Relaxed surfaces of Pd7SrClF15 (R3)

Miller indices refer to the conventional cell with roughly a = 7.9 Å, c = 18.3 Å. A slab's termination, or an adsorbate's site, needn't be the most stable one. Unless it was free, the lattice is the bulk crystal's, which may come from another functional.

A (01-12) slab (2 Cl, 30 F, 14 Pd and 2 Sr atoms, net moment 1.8 μB), relaxed in r2SCAN with the first 17 atoms held:
48
Lattice="7.6181 0 0 0.191 7.878 0 0 0 25.4834" pbc="T T F"
Pd 4.319 0.051 11.285
Sr 4.6 3.929 11.262
Pd 0.547 0.011 11.377
Pd 0.711 3.936 11.363
F 7.685 5.886 12.136
F 3.648 1.91 12.156
F 2.666 7.144 12.183
F 6.603 3.18 12.357
F 2.11 3.973 13.126
Cl 5.564 0.054 13.332
F 0.779 1.236 13.277
F 4.631 5.184 13.325
Pd 2.749 5.904 14.036
Pd 2.666 2.011 14.054
Pd 6.548 5.799 14.068
Pd 6.52 2.065 14.167
F 0.831 6.471 14.76
Cl 2.408 4.324 7.515
F 6.242 0.442 7.855
F 0.873 1.867 7.943
F 4.71 6.13 7.857
Pd 2.709 2.288 8.548
Pd 6.623 2.231 8.612
Pd 2.841 6.312 8.582
Pd 6.563 6.379 8.671
F 4.636 2.638 9.101
F 3.078 0.328 9.307
F 0.904 6.676 9.317
F 6.931 4.094 9.428
F 2.474 4.607 10.479
F 5.167 6.098 10.484
F 6.265 0.66 10.59
F 1.143 1.946 10.679
F 4.563 2.712 14.725
F 7.202 3.954 14.816
F 3.14 7.87 14.906
F 6.697 0.855 16.04
F 1.577 2.322 15.971
F 3.093 4.667 16.18
F 5.557 6.128 16.225
Sr 1.471 7.856 16.669
Pd 1.219 4.112 16.813
Pd 5.083 4.102 16.764
Pd 4.991 0.261 16.858
F 4.606 2.179 17.397
F 6.972 3.646 17.431
F 0.953 5.812 17.708
F 3.563 7.597 17.764

A (01-12) slab (2 Cl, 30 F, 14 Pd and 2 Sr atoms, net moment 2 μB), relaxed in r2SCAN with the first 20 atoms held:
48
Lattice="7.6181 0 0 0.191 7.878 0 0 0 25.486" pbc="T T F"
F 0.476 1.24 10.585
Pd 2.393 1.854 11.329
Pd 6.212 1.959 11.296
Pd 6.32 5.944 11.315
Pd 2.556 5.999 11.428
F 4.294 2.526 12.021
F 0.6 6.708 12.181
F 3.305 7.872 12.169
F 6.738 3.922 12.36
F 5.202 6.098 13.126
F 6.246 0.803 13.171
F 1.26 1.931 13.243
F 2.478 4.811 13.216
Sr 4.6 3.929 13.948
Pd 4.319 0.051 13.972
Pd 0.711 3.936 14.05
Pd 0.547 0.011 14.063
F 3.648 1.91 14.843
F 7.685 5.886 14.822
F 2.666 7.144 14.87
F 5.308 0.171 7.576
F 0.176 2.046 7.56
F 1.824 4.165 7.768
F 4.185 5.655 7.944
Pd 7.556 3.761 8.427
Pd 3.888 7.561 8.533
Pd 3.715 3.731 8.551
Sr 7.631 7.86 8.624
F 3.333 1.658 9.142
F 5.708 3.217 9.138
F 7.212 5.563 9.274
F 2.22 7.062 9.48
F 5.753 0.027 10.437
Cl 1.643 3.974 10.61
F 4.423 5.291 10.693
F 6.602 3.219 14.976
F 0.436 1.211 16.14
F 1.926 3.722 16.075
Cl 5.665 7.558 16.166
F 4.306 5.041 16.297
Pd 2.372 1.566 16.761
Pd 2.316 5.606 16.799
Pd 6.11 1.717 16.887
Pd 6.226 5.428 16.905
F 4.215 2.003 17.538
F 0.449 5.858 17.545
F 2.692 7.465 17.509
F 6.538 3.548 17.641

A (11-23) slab (4 Cl, 60 F, 28 Pd and 4 Sr atoms, net moment 7.8 μB), relaxed in r2SCAN with the first 34 atoms held:
96
Lattice="7.6181 0 0 -3.2722 13.0083 0 0 0 28.4108" pbc="T T F"
F 3.114 3.717 12.043
Sr 4.6 8.035 12.019
F 0.066 10.178 11.997
Pd 6.129 1.608 12.071
Pd 0.711 8.083 12.109
Pd 2.365 1.705 12.151
F 1.26 5.925 12.212
Cl -1.863 12.536 12.232
F 0.409 2.664 12.54
F 6.246 4.869 12.616
F -1.015 7.811 13.328
F 4.631 10.036 13.371
F 5.011 2.503 13.653
Pd 4.319 4.52 13.658
F 3.648 6.573 13.674
F 2.11 8.853 13.695
Pd 2.749 10.987 13.717
Pd 0.547 4.522 13.758
Pd -1.07 10.905 13.79
F 6.547 0.206 13.865
F 0.831 11.804 14.139
F 2.287 1.371 14.272
F 2.475 4.181 14.802
F 0.779 6.428 14.974
Sr 4.409 0.875 15.305
F -0.125 3.018 15.283
F -0.349 9.565 15.329
Pd 0.52 0.923 15.395
Pd 2.666 7.456 15.357
Pd -1.098 7.553 15.437
Cl 5.564 5.376 15.518
F -2.204 11.773 15.498
F 4.564 8.512 15.826
F 2.783 10.718 15.902
F 5.497 1.876 7.894
F -0.871 4.746 8.437
Cl 2.481 6.435 8.531
F 5.039 8.233 8.46
F 1.145 9.122 8.472
Pd 3.093 8.644 8.595
F 3.52 10.603 8.651
Sr -0.046 2.53 8.768
F 3.355 3.532 8.786
Pd 3.894 1.671 8.986
F 1.261 12.77 9.168
Pd -0.798 9.178 9.293
F -1.029 11.532 9.453
F 2.145 1.547 9.951
F 0.94 4.246 10.219
F 7.075 0.68 10.29
Pd 4.449 11.636 10.337
Pd 2.729 5.059 10.412
F 5.936 3.088 10.541
Pd -1.074 5.134 10.461
F -0.676 7.351 10.536
Pd 0.674 11.483 10.533
F -2.359 9.713 10.611
F 4.507 5.883 10.739
F 2.465 8.355 11.045
F 2.504 11.376 11.468
F 4.224 0.747 11.82
F 4.373 2.914 16.624
F 6.441 0.87 16.823
Pd 4.768 10.345 16.91
F 1.986 1.556 16.961
Pd 2.49 3.941 16.972
F 1.52 8.426 16.959
Pd 1.021 10.402 17.012
Pd 6.325 3.639 17.101
F 0.453 12.372 17.162
F 3.014 6.118 17.297
F 0.541 4.691 17.492
F -1.212 7.214 17.562
F -0.827 10.109 17.776
F 4.03 9.049 18.313
F 4.503 11.926 18.314
Pd 2.371 0.199 18.499
Pd 6.195 0.02 18.708
Pd 4.637 7.141 18.847
Sr 0.798 6.9 18.882
F 4.716 1.291 19.098
F 2.897 3.528 19.065
Pd 5.116 3.345 19.423
F 5.469 5.356 19.579
F 1.113 1.191 19.669
F 0.862 9.436 19.751
Pd 1.082 3.165 19.909
F -0.735 11.879 20.045
F 2.893 7.708 20.117
F -1.382 7.956 20.175
Pd -1.127 9.916 20.177
F 1.008 5.06 20.317
Pd 2.767 9.783 20.341
F 6.869 2.907 20.528
Cl 2.502 11.996 20.672
F 4.64 10.06 20.968

A (10-11) slab (2 Cl, 30 F, 14 Pd and 2 Sr atoms, net moment 4 μB), relaxed in r2SCAN with the first 18 atoms held:
48
Lattice="7.5495 0 0 3.4946 6.7693 0 0 0 27.268" pbc="T T F"
F 9.118 3.406 11.929
Pd 8.966 5.62 12.038
Pd 5.194 5.708 11.994
Pd 7.308 2.139 12.06
Pd 3.474 2.267 12.08
F 5.374 1.025 12.207
F 3.311 5.9 12.978
F 2.78 0.456 13.157
Cl 6.095 3.841 13.196
F 8.009 1.865 14.072
F 3.281 3.122 14.147
F 8.469 5.407 14.288
Pd 3.425 0.029 15.25
F 5.122 1.311 15.218
Sr 10.595 6.715 15.216
Pd 8.961 3.362 15.27
Pd 5.146 3.438 15.354
F 5.17 5.583 15.414
F 7.856 6.643 7.791
F 7.446 1.425 7.943
F 4.827 3.385 8.148
F 1.791 3.437 8.676
Sr 7.079 4.603 8.734
F 5.01 6.02 8.833
Pd 5.434 1.268 8.922
Pd 1.648 1.369 8.9
Pd 3.43 4.696 8.879
F 9.629 5.968 9.784
F 3.415 1.448 9.937
F 6.565 2.639 10.114
F 7.118 5.487 10.941
F 0.895 0.67 11.036
F 4.129 4.047 11.062
F 2.09 1.485 16.056
F 7.067 3.61 16.389
F 2.469 4.733 16.479
F 7.705 6.319 17.284
F 4.421 3.018 17.44
F 7.309 0.83 17.57
Pd 5.267 1.124 18.45
Pd 7.139 4.439 18.362
Pd 1.544 0.998 18.509
F 9.003 3.059 18.486
Pd 3.298 4.382 18.508
F 5.154 5.678 18.561
F 6.288 2.792 19.337
F 3.299 1.198 19.375
Cl 9.481 5.829 19.718

A (02-21) slab (4 Cl, 60 F, 28 Pd and 4 Sr atoms, net moment 7.1 μB), relaxed in r2SCAN with the first 36 atoms held:
96
Lattice="7.8803 0 0 3.675 12.4213 0 0 0 28.5711" pbc="T T F"
F 5.701 11.976 11.884
Cl 4.025 1.857 12.096
F 3.899 4.858 12.603
F 6.038 6.621 12.599
Pd 7.852 7.653 13.037
F 7.022 9.687 13.048
Pd 1.912 1.419 13.127
F 6.721 3.51 13.06
Sr 3.855 7.475 13.098
Pd 6.059 1.406 13.244
F 8.65 5.587 13.151
F 8.95 11.732 13.271
F 9.693 8.678 13.508
F 3.839 10.529 13.687
F 7.95 1.097 14.218
F 1.961 3.276 14.354
F 2.629 0.026 14.573
F 4.87 2.232 14.831
Pd 3.952 4.166 14.818
Pd 7.905 4.233 14.8
Pd 5.784 10.394 14.764
Pd 9.771 10.392 14.786
F 3.154 6.135 14.967
F 5.11 8.375 14.955
F 5.886 5.125 15.21
Cl 7.884 7.427 15.423
F 7.759 10.429 15.93
F 9.897 12.192 15.925
Sr 4.04 0.624 16.425
Pd 8.036 0.803 16.364
F 7.207 2.836 16.375
F 2.7 9.08 16.386
Pd 5.771 6.989 16.454
F 4.629 11.157 16.477
F 9.135 4.882 16.598
Pd 9.918 6.976 16.57
F 7.506 11.682 7.577
F 6.973 3.327 7.785
Cl 2.854 7.564 7.809
F 8.513 5.658 7.914
Pd 6.541 5.211 8.025
F 4.552 4.755 8.074
F 6.194 7.154 8.063
Pd 2.618 5.368 8.249
F 5.592 9.73 8.407
F 8.404 9.289 8.493
Pd 5.772 11.667 8.579
F 2.177 1.21 8.731
Pd 8.762 11.158 9
F 5.5 0.641 9.322
F 2.347 3.695 9.406
F 4.002 11.819 9.434
Pd 3.94 2.188 9.55
Pd 9.347 7.948 9.607
Pd 5.334 8.102 9.566
Sr 7.803 2.115 9.657
F 5.695 3.168 10.216
F 4.898 6.345 10.341
F 7.804 4.761 10.522
F 9.67 10.553 10.705
F 2.347 6.81 11.03
F 7.933 8.223 10.956
F 4.489 9.046 11.161
Pd 1.829 4.747 11.458
Pd 5.884 4.829 11.53
Pd 3.771 11.102 11.499
Pd 7.62 11.118 11.532
F 7.236 0.676 11.619
F 1.212 2.72 11.622
F 1.954 1.813 16.864
F 3.984 3.671 17
F 3.955 6.627 17.437
F 5.82 8.792 17.696
F 6.532 5.729 17.943
Pd 1.97 3.567 18.145
Pd 5.944 3.673 18.073
F 8.747 7.746 18.097
Pd 3.918 9.729 18.17
Pd 7.833 9.657 18.161
F 7.099 11.599 18.185
F 5.236 1.642 18.351
F 9.802 10.606 18.623
Cl 7.823 0.756 18.915
F 7.881 3.844 19.086
F 2.214 5.478 19.266
F 3.338 8.124 19.634
Pd 5.618 0.003 19.687
Pd 1.969 0.192 19.74
F 2.536 2.088 19.653
F 4.753 4.429 19.75
Pd 4.014 6.262 19.743
F 5.002 10.737 19.778
Sr 7.855 6.479 19.853
F 7.739 8.87 20.09
F 5.652 6.885 20.551
F 7.449 12.265 20.641
